Relaxed structures: amorphous Al50Hf36Si14 oxide

A learned potential made each cell by melting and quenching, and DFT then relaxed it at 0 K.

A cell of the glass, with its volume free (Al18Hf13O63Si5), relaxed in r2SCAN+rVV10:
99
Lattice="10.3549 0 0 0 10.3549 0 0 0 10.3549" pbc="T T T"
O 9.561 2.755 0.043
O 1.931 6.373 0.471
Al 8.449 6.571 0.532
O 7.065 0.952 0.613
Hf 1.215 2.172 0.551
O 10.01 5.6 0.684
Al 3.632 6.211 0.828
O 5.649 3.374 0.945
O 4.405 7.763 1.134
O 0.69 8.622 1.136
Al 7.438 9.468 1.138
Al 9.226 3.982 1.285
Hf 5.147 1.199 1.46
O 7.802 5.18 1.541
O 3.158 2.284 1.69
O 8.187 7.815 1.885
O 8.836 10.32 1.907
O 1.125 0.694 1.981
O 0.557 3.641 1.97
O 5.923 9.645 1.985
O 3.141 5.111 2.151
Hf 1.181 5.582 2.212
O 8.303 2.881 2.381
O 3.75 10.19 2.617
Hf 6.596 4.068 2.671
Al 4.673 8.579 2.775
Hf 10.218 9.143 2.84
Si 2.313 0.405 3.034
Al 8.541 1.306 3.03
O 5.443 2.275 3.174
O 0.701 7.206 3.292
Hf 3.615 3.467 3.43
O 5.071 5.003 3.659
Al 7.69 7.473 3.665
O 5.931 7.592 3.672
O 3.458 7.645 3.898
O 1.585 9.526 3.858
O 9.912 0.998 4.129
O 7.354 0.787 4.175
O 2.467 1.569 4.19
O 1.87 4.176 4.284
O 7.964 5.855 4.318
O 8.79 8.742 4.36
Al 4.701 6.528 4.643
O 7.049 3.518 4.686
Al 1.836 7.898 4.653
Al 6.09 1.912 4.917
O 9.623 3.856 4.919
Hf 0.645 2.505 5.226
Si 8.196 4.531 5.246
O 4.963 0.278 5.26
O 4.453 2.765 5.367
Hf 8.604 0.079 5.713
O 0.917 6.57 5.653
Al 3.579 1.29 5.752
Al 1.89 5.132 5.807
O 3.513 5.709 5.829
O 5.11 7.454 6.159
O 1.689 8.807 6.26
O 7.243 1.637 6.415
O 10.091 1.287 6.607
O 2.109 1.815 6.594
Hf 5.192 9.319 6.786
O 7.176 9.337 6.809
O 1.312 3.949 6.907
O 8.136 4.728 6.858
O 9.741 9.3 7.224
O 3.417 0.058 7.299
O 8.506 7.256 7.435
Hf 0.416 7.47 7.365
Hf 1.217 0.063 7.477
O 5.543 5.013 7.597
Hf 4.161 6.391 7.716
Si 6.978 1.41 7.978
Si 8.468 5.757 8.042
O 5.576 0.654 8.147
Al 2.234 3.002 8.117
O 2.107 6.332 8.151
Al 8.127 8.864 8.329
O 10.082 5.706 8.41
O 4.592 8.24 8.534
O 8.14 0.429 8.592
O 4.045 2.803 8.608
Al 3.903 0.982 8.785
O 7.155 2.708 8.912
O 1.273 8.856 8.886
O 2.054 1.362 9.083
Hf 5.598 4.028 9.272
O 7.637 5.717 9.433
Al 1.132 5.498 9.494
O 1.658 3.816 9.624
O 9.234 8.217 9.732
O 4.406 5.607 9.77
O 6.841 8.755 9.906
O 10.206 0.395 10.005
Al 8.555 1.371 10.06
Al 5.052 8.8 10.142
Si 0.208 9.144 10.088
O 4.285 0.096 10.266

A cell of the glass, with its volume free (Al18Hf13O63Si5), relaxed in r2SCAN+rVV10:
99
Lattice="10.3465 0 0 0 10.3465 0 0 0 10.3465" pbc="T T T"
Al 0.548 3.999 0.078
O 7.622 1.709 0.545
O 5.807 9.725 0.5
O 9.439 4.758 0.675
O 9.824 7.438 0.766
O 1.953 3.288 0.877
Hf 4.239 8.362 0.86
O 7.171 5.827 1.017
Al 2.447 1.411 1.085
O 4.838 6.331 1.138
O 8.92 9.669 1.249
Hf 7.795 3.675 1.318
O 5.669 3.748 1.358
Hf 5.322 1.06 1.533
Hf 3.669 4.262 1.54
O 1.71 6.174 1.505
O 3.6 10.163 1.625
Al 8.487 0.803 2.07
O 3.72 2.311 2.335
O 9.256 2.394 2.338
Al 6.413 6.791 2.336
Al 9.312 8.349 2.406
O 5.644 8.361 2.59
O 1.572 1.022 2.671
O 6.941 1.279 2.848
O 3.177 7.759 2.832
Si 1.725 7.039 2.883
O 8.174 7.173 3.034
O 0.7 8.368 2.974
O 8.202 4.351 3.368
O 3.59 4.769 3.517
O 9.328 10.097 3.529
O 4.836 0.561 3.703
Al 3.087 1.276 3.653
Al 0.902 10.096 3.686
Si 9.185 3.118 3.833
O 6.144 5.838 3.773
Hf 4.332 8.893 4.014
O 0.325 3.471 4.226
O 1.384 6.15 4.158
Al 7.851 5.971 4.437
O 2.651 9.995 4.514
Hf 6.312 1.449 4.811
Hf 1.935 4.376 4.824
Al 4.997 4.968 4.752
O 8.462 2.04 4.868
O 5.488 3.251 4.867
O 2.795 2.336 5.068
Al 9.155 0.381 5.257
O 0.552 0.467 5.294
O 7.324 10.101 5.345
O 7.626 7.355 5.571
O 4.677 7.928 5.622
O 8.674 4.9 5.781
O 3.603 4.647 6.077
Al 4.229 2.906 6.208
Si 7.672 8.768 6.237
O 4.775 1.139 6.254
O 5.994 5.408 6.277
O 10.273 6.923 6.347
Hf 2.277 0.616 6.531
O 9.18 9.354 6.606
O 1.006 4.623 6.722
Si 9.907 5.439 6.74
O 1.842 8.932 7.079
Al 0.22 8.359 7.2
Hf 5.355 7.02 7.27
O 6.625 8.68 7.457
O 8.096 2.469 7.611
O 5.457 3.222 7.619
Hf 7.231 4.219 7.564
O 0.824 1.182 7.677
O 3.048 2.653 7.659
O 3.377 6.695 7.8
Hf 2.795 4.765 8.136
O 3.498 10.268 8.14
O 9.091 5.331 8.168
Al 3.051 8.517 8.4
Hf 4.699 1.494 8.473
O 6.515 0.606 8.722
O 6.468 6.056 8.777
O 0.047 7.984 8.92
Al 7.985 1.571 9.112
O 4.825 8.261 9.105
O 9.311 0.288 9.209
Si 0.37 1.213 9.193
Al 6.381 9.215 9.205
O 1.274 5.35 9.42
O 10.127 2.664 9.591
O 7.226 4.019 9.667
O 4.048 4.64 9.732
O 7.796 8.215 9.66
Hf 8.439 6.251 9.864
Al 9.343 8.999 10.02
O 2.478 8.091 10.07
Al 5.74 5.155 10.244
O 1.392 0.624 10.261
O 4.118 1.747 10.339
Al 1.106 6.98 10.3

A cell of the glass, with its volume free (Al18Hf13O63Si5), relaxed in r2SCAN+rVV10:
99
Lattice="10.5328 0 0 0 10.5328 0 0 0 10.5328" pbc="T T T"
O 4.773 1.066 0.01
O 1.144 9.38 0.077
Hf 2.18 7.667 0.195
O 6.556 9.315 0.184
O 0.032 1.554 0.601
O 2.574 3.295 0.604
O 3.511 6.093 0.835
O 3.731 9.11 0.872
Hf 8.448 2.094 1.216
O 9.32 7.737 1.323
Al 1.491 2.083 1.405
Hf 4.689 2.401 1.447
O 7.399 5.784 1.388
O 1.072 6.414 1.526
Hf 7.634 8.765 1.875
O 8.295 0.112 1.955
O 2.84 1.153 1.98
O 9.187 4.003 2.03
Hf 2.372 4.836 2.035
O 6.641 2.493 2.103
Al 3.645 10.168 2.295
O 0.975 3.334 2.568
Al 10.313 6.975 2.586
O 5.08 0.488 2.862
O 4.012 3.859 2.895
Al 7.893 5.007 2.909
O 6.12 8.022 2.91
O 0.509 10.372 3
O 9.476 1.85 3.132
Si 9.988 3.37 3.393
O 2.894 9.021 3.394
Al 9.337 0.119 3.571
O 9.041 6.321 3.638
O 6.317 5.327 3.757
O 1.95 5.552 3.842
O 0.736 7.876 3.758
O 8.635 8.947 3.771
Si 1.364 9.402 3.877
Si 5.95 6.911 4.051
O 4.367 6.505 4.203
O 8.413 3.829 4.298
Hf 5.947 1.356 4.42
Al 4.659 4.565 4.381
O 0.151 3.839 4.835
Hf 2.52 7.156 4.757
O 7.789 0.837 4.945
Al 8.651 7.557 4.945
O 5.575 3.192 5.198
O 6.893 7.306 5.328
O 10.087 0.236 5.366
O 1.696 9.347 5.487
O 3.367 4.486 5.746
O 5.155 0.497 5.897
Al 1.559 4.109 5.925
Si 8.793 0.728 6.223
Hf 9.046 3.994 6.194
O 9.893 7.977 6.157
O 1.753 2.398 6.304
O 1.73 6.112 6.43
O 3.756 7.471 6.453
O 8.716 5.942 6.552
Al 0.214 9.515 6.597
Al 5.561 3.644 6.929
O 5.338 5.411 6.875
O 8.954 2.111 7.08
Al 3.564 5.726 7.082
O 0.187 4.484 7.255
O 8.728 10.063 7.282
O 3.081 0.383 7.459
O 7.257 3.825 7.514
Hf 0.08 6.552 7.536
Al 4.88 0.869 7.616
Si 1.857 1.468 7.567
Hf 6.992 6.339 7.614
Hf 3.156 8.858 7.684
O 0.569 0.436 7.832
O 1.182 8.48 7.764
O 4.527 2.63 7.928
O 6.885 8.192 7.878
O 6.635 1.128 8.079
Al 7.793 2.383 8.635
O 4.94 9.804 8.588
O 3.361 4.95 8.694
Hf 7.333 9.834 8.805
O 2.033 2.204 8.977
O 8.574 6.204 9.238
O 3.399 7.577 9.163
Al 3.428 3.215 9.359
O 6.084 5.871 9.441
O 0.558 6.829 9.532
O 9.121 9.03 9.609
Hf 10.431 0.092 9.758
O 8.49 1.035 9.763
Al 4.482 5.496 10.028
O 7.899 3.44 10.11
Al 9.54 7.401 10.145
Al 7.485 5.169 10.332
Al 4.897 9.88 10.364
O 4.856 3.776 10.456

A cell of the glass, with its volume free (Al18Hf13O63Si5), relaxed in r2SCAN+rVV10:
99
Lattice="10.4194 0 0 0 10.4194 0 0 0 10.4194" pbc="T T T"
Hf 7.171 7.88 0.023
O 1.253 1.243 0.051
O 3.745 2.208 0.056
O 6.452 9.818 0.243
O 1.837 3.747 0.389
O 7.555 4.09 0.406
Al 7.923 2.329 0.512
Al 0.073 3.94 0.662
Al 4.568 6.326 0.659
O 1.069 8.968 0.768
Hf 10.302 7.276 1.029
O 9.557 2.646 1.332
O 8.717 8.589 1.267
O 4.878 4.606 1.419
O 6.307 6.656 1.4
O 3.699 0.048 1.644
Al 6.623 4.967 1.607
O 10.361 5.357 1.638
O 3.515 7.251 1.653
Hf 1.677 0.094 1.903
O 7.154 1.753 2.029
Hf 3.305 3.36 2.003
Hf 8.141 10.335 2.172
O 10.106 0.237 2.55
O 1.712 2.03 2.618
O 2.404 4.788 2.939
O 0.904 7.242 2.85
O 4.547 2.156 3.102
O 7.409 4.52 3.098
O 6.854 9.366 3.169
Al 0.811 5.454 3.281
Hf 2.905 7.661 3.416
Hf 10.209 2.098 3.459
O 2.26 9.661 3.664
O 9.962 4.17 3.769
O 4.588 8.813 3.836
Hf 6.553 2.652 3.88
Hf 3.973 0.341 4.24
O 8.285 1.084 4.222
Si 8.491 4.636 4.365
Si 6.2 8.837 4.555
O 6.372 7.251 4.922
O 5.524 4.445 4.952
O 1.155 5.819 5.024
O 3.624 6.56 5.015
O 0.682 1.775 5.084
O 8.751 6.034 5.112
O 7.953 3.38 5.206
O 5.38 1.914 5.321
O 7.766 9.079 5.505
Al 5.237 6.091 5.598
O 5.506 10.002 5.551
Al 8.49 0.239 5.828
O 2.879 3.586 5.803
Al 2.639 5.41 6.003
O 3.135 0.665 6.07
Al 4.639 3.48 6.141
O 10.101 10.259 6.356
Hf 10.3 5.792 6.581
Hf 1.658 2.233 6.714
O 0.055 3.8 6.698
Al 5.71 0.939 6.799
Hf 7.713 7.519 6.809
O 9.932 7.788 6.913
O 4.27 5.179 7.064
O 5.825 6.858 7.226
O 1.999 8.906 7.245
Si 0.379 9.119 7.2
O 7.462 0.771 7.25
O 1.714 5.883 7.476
O 5.206 2.601 7.559
O 8.489 5.822 7.687
Al 3.259 10.146 7.726
Al 9.645 3.206 8.081
O 5.035 0.015 8.175
O 0.001 1.693 8.163
O 2.55 1.233 8.374
O 7.996 3.293 8.48
O 2.077 3.519 8.495
Si 5.012 5.988 8.453
O 7.601 8.748 8.515
Al 6.281 3.145 8.774
O 6.157 4.897 8.936
O 0.252 9.412 8.856
Al 7.262 0.112 9
Al 1.975 5.247 9.136
Al 8.2 5.024 9.299
O 10.029 4.358 9.423
Al 10.329 0.609 9.512
O 3.684 5.641 9.514
O 3.239 9.399 9.479
O 5.369 7.21 9.619
Al 1.74 8.509 9.597
Si 2.307 2.354 9.665
O 6.41 1.715 9.815
O 1.232 6.805 9.877
O 8.672 0.715 10.145
O 8.633 6.526 10.224
Hf 4.623 0.298 10.347

A cell of the glass, with its volume free (Al18Hf13O63Si5), relaxed in r2SCAN+rVV10:
99
Lattice="10.5737 0 0 0 10.5737 0 0 0 10.5737" pbc="T T T"
O 7.524 3.65 0.058
Si 7.158 6.893 0.685
O 5.386 0.272 0.819
O 5.837 5.819 0.778
O 3.256 7.929 0.771
O 6.215 8.221 0.892
Al 6.968 9.973 0.943
Al 10.289 0.22 1.024
O 10.249 4.279 1.115
O 8.857 9.663 1.119
Hf 8.785 2.699 1.165
O 0.844 9.51 1.273
O 4.641 2.999 1.424
Al 4.678 7.029 1.576
Al 9.986 8.227 1.565
Al 2.505 9.263 1.718
O 8.411 6.778 1.782
O 7.488 1.429 1.856
Al 4.583 1.266 1.979
O 3.172 0.207 2.248
O 10.028 1.305 2.389
O 3.538 5.757 2.413
O 0.529 7.04 2.452
Al 4.07 4.043 2.761
Hf 9.808 5.467 2.765
O 6.898 9.811 2.76
O 8.492 3.933 3.106
O 5.636 7.166 3.179
Hf 8.472 0.371 3.299
O 2.689 8.58 3.376
O 9.526 9.003 3.419
O 4.804 1.223 3.738
O 5.544 4.434 3.664
Hf 2.152 6.673 3.712
O 2.873 3.302 3.76
Al 6.303 8.637 3.81
O 0.82 4.986 3.976
Hf 3.33 10.389 4.324
O 1.437 0.422 4.47
O 7.311 1.669 4.543
Al 5.37 5.987 4.498
O 9.275 6.583 4.576
Hf 7.221 3.771 4.732
Si 9.075 8.234 4.772
O 5.069 9.354 4.766
O 3.872 6.57 5.113
O 7.515 8.526 5.062
O 9.389 0.497 5.254
Al 5.571 1.326 5.33
Hf 1.727 3.686 5.297
Si 0.395 0.704 5.625
O 6.662 5.559 5.659
O 1.534 6.939 5.661
O 5.701 2.961 5.992
O 3.986 0.8 6.136
O 0.478 2.257 6.078
O 9.982 8.512 6.081
O 8.481 3.26 6.242
Al 8.126 1.395 6.256
O 3.163 4.363 6.417
Hf 10.278 6.322 6.429
O 6.662 0.393 6.537
Al 3.063 7.203 6.583
O 3.324 8.989 6.565
O 0.293 4.51 6.69
Hf 5.466 9.3 6.784
O 0.91 10.515 6.954
O 5.89 7.539 7.331
Al 9.891 3.124 7.411
Al 6.822 6.085 7.423
Hf 4.492 3.452 7.512
O 8.574 6.413 7.55
Al 0.22 9.074 7.698
O 9.043 1.446 7.782
Hf 2.867 0.041 7.959
O 2.63 2.178 7.972
O 0.296 7.295 8.124
O 5.838 4.835 8.316
O 3.008 6.822 8.264
O 4.736 10.048 8.506
O 9.299 9.295 8.637
O 1.651 9.297 8.916
O 5.582 2.258 9.012
Al 8.716 0.338 9.115
O 10.095 3.767 9.057
Al 9.22 7.455 9.084
O 3.683 3.816 9.538
Si 2.763 2.466 9.609
Al 5.41 0.626 9.665
Hf 1.83 7.317 9.717
O 7.722 6.87 9.783
O 7.134 10.571 9.76
O 3.344 0.987 9.957
O 1.451 5.424 10.138
Hf 5.665 3.961 10.26
Si 0.527 4.144 10.252
O 9.615 1.26 10.374
O 1.463 2.799 10.494
O 10.317 7.533 10.507

A cell of the glass, with its volume free (Al18Hf13O63Si5), relaxed in r2SCAN+rVV10:
99
Lattice="10.7131 0 0 0 10.7131 0 0 0 10.7131" pbc="T T T"
Hf 4.564 7.244 0.034
Hf 0.013 1.767 0.091
O 6.511 6.543 0.08
O 5.205 9.077 0.244
O 9.029 5.655 0.258
O 5.488 1.291 0.432
O 1.798 2.322 0.496
O 7.764 10.367 0.479
O 7.402 3.556 0.594
O 1.75 4.979 0.736
O 4.035 3.793 0.833
O 2.485 7.837 0.762
Al 6.056 10.374 0.861
Al 0.006 5.291 1.022
O 9.601 8.755 1.118
O 10.318 3.591 1.345
Hf 5.665 3.065 1.611
O 9.689 1.136 1.758
Al 7.981 4.809 1.83
Al 8.956 10.273 1.768
O 4.206 6.468 1.915
O 0.485 6.58 2.145
Hf 2.381 3.297 2.204
Al 2.393 6.627 2.227
O 6.273 4.831 2.466
O 3.967 2.155 2.725
O 6.492 7.796 2.683
O 5.808 10.342 2.684
Al 9.895 2.592 2.812
O 8.72 6.079 2.826
Hf 9.8 7.824 2.913
Al 5.567 6.352 3.032
O 8.567 3.733 3.195
O 6.441 2.087 3.319
O 0.94 2.365 3.287
O 2.429 4.99 3.337
O 8.306 9.587 3.251
Al 5.017 1.011 3.519
Si 6.731 9.151 3.466
O 0.431 9.123 3.595
O 2.553 7.561 3.748
Si 1.86 8.883 4.313
O 2.857 10.173 4.327
O 9.384 1.863 4.436
Al 9.146 5.283 4.42
O 0.034 4.566 4.708
O 5.609 6.358 4.801
Hf 7.611 2.632 4.881
Al 1.744 4.954 4.992
O 9.39 7.089 4.966
O 6.329 9.169 4.995
O 4.711 1.134 5.191
Hf 0.48 2.247 5.321
O 7.804 4.598 5.516
O 2.345 3.304 5.552
Al 3.707 10.531 5.822
Al 5.559 7.873 5.911
O 1.514 8.573 5.937
O 0.485 0.472 5.961
Al 3.851 2.488 6.088
O 5.162 3.62 6.244
O 7.288 1.43 6.394
O 4.198 8.964 6.401
O 1.895 5.922 6.497
Hf 6.121 5.282 6.578
O 6.987 7.249 6.839
O 3.038 1.092 6.878
O 10.184 3.103 6.86
Hf 8.926 7.468 6.881
Al 0.545 9.754 6.858
O 4.609 6.547 7.003
Hf 2.973 7.604 7.332
O 9.817 5.913 7.53
O 9.812 9.115 7.6
Al 0.765 5.933 7.868
Si 6.959 1.117 7.956
O 1.706 9.976 8.116
O 5.532 0.423 8.304
Si 10.705 3.156 8.329
Al 2.334 0.934 8.482
O 8.165 0.235 8.613
O 6.844 2.547 8.707
O 1.034 4.384 8.73
O 1.306 7.381 8.693
O 0.833 1.835 8.77
O 7.496 5.159 8.823
O 3.563 2.435 8.978
O 3.664 8.266 9.1
O 8.419 7.675 9.236
O 9.552 3.051 9.504
O 3.893 5.675 9.494
Al 4.593 1.1 9.622
Al 7.83 3.589 9.594
Hf 9.042 9.566 9.659
O 3.101 0.139 9.928
Hf 2.892 4.126 9.923
Si 7.848 6.33 9.947
Hf 2.06 9.047 9.967
O 0.049 10.469 10.264
